Relaxed crystal structures

Ba2CdBi (Fm-3m), relaxed in r2SCAN:
{"group": "Fm-3m", "cell": {"a": 8.535}, "sites": [["Ba", "8c", 0.25, 0.25, 0.25], ["Cd", "4a", 0, 0, 0], ["Bi", "4b", 0.5, 0.5, 0.5]]}

La2BiTe (R-3m), relaxed in r2SCAN:
{"group": "R-3m", "cell": {"a": 4.662, "c": 22.712}, "sites": [["La", "6c", 0, 0, 0.2507], ["Bi", "3a", 0, 0, 0], ["Te", "3b", 0, 0, 0.5]]}

Ac2BiTe (R-3m), relaxed in r2SCAN:
{"group": "R-3m", "cell": {"a": 4.827, "c": 23.46}, "sites": [["Ac", "6c", 0, 0, 0.2512], ["Bi", "3a", 0, 0, 0], ["Te", "3b", 0, 0, 0.5]]}

Ac2BiPo (R-3m), relaxed in r2SCAN:
{"group": "R-3m", "cell": {"a": 4.867, "c": 23.855}, "sites": [["Ac", "6c", 0, 0, 0.254], ["Bi", "3a", 0, 0, 0], ["Po", "3b", 0, 0, 0.5]]}

Ba2TlBi (Fm-3m), relaxed in r2SCAN:
{"group": "Fm-3m", "cell": {"a": 8.571}, "sites": [["Ba", "8c", 0.25, 0.25, 0.25], ["Tl", "4a", 0, 0, 0], ["Bi", "4b", 0.5, 0.5, 0.5]]}

Ba2TlBi (Cmcm), no spin, relaxed in r2SCAN:
{"group": "Cmcm", "cell": {"a": 4.747, "b": 30.118, "c": 5.22}, "sites": [["Ba", "4c", 0, 0.0705, 0.25], ["Ba", "4c", 0, 0.3042, 0.25], ["Tl", "4c", 0, 0.4721, 0.25], ["Bi", "4c", 0, 0.1833, 0.25]]}

Ac2BiPo (P4/mmm), relaxed in r2SCAN:
{"group": "P4/mmm", "cell": {"a": 4.863, "c": 6.87}, "sites": [["Ac", "1c", 0.5, 0.5, 0], ["Ac", "1b", 0, 0, 0.5], ["Bi", "1a", 0, 0, 0], ["Po", "1d", 0.5, 0.5, 0.5]]}
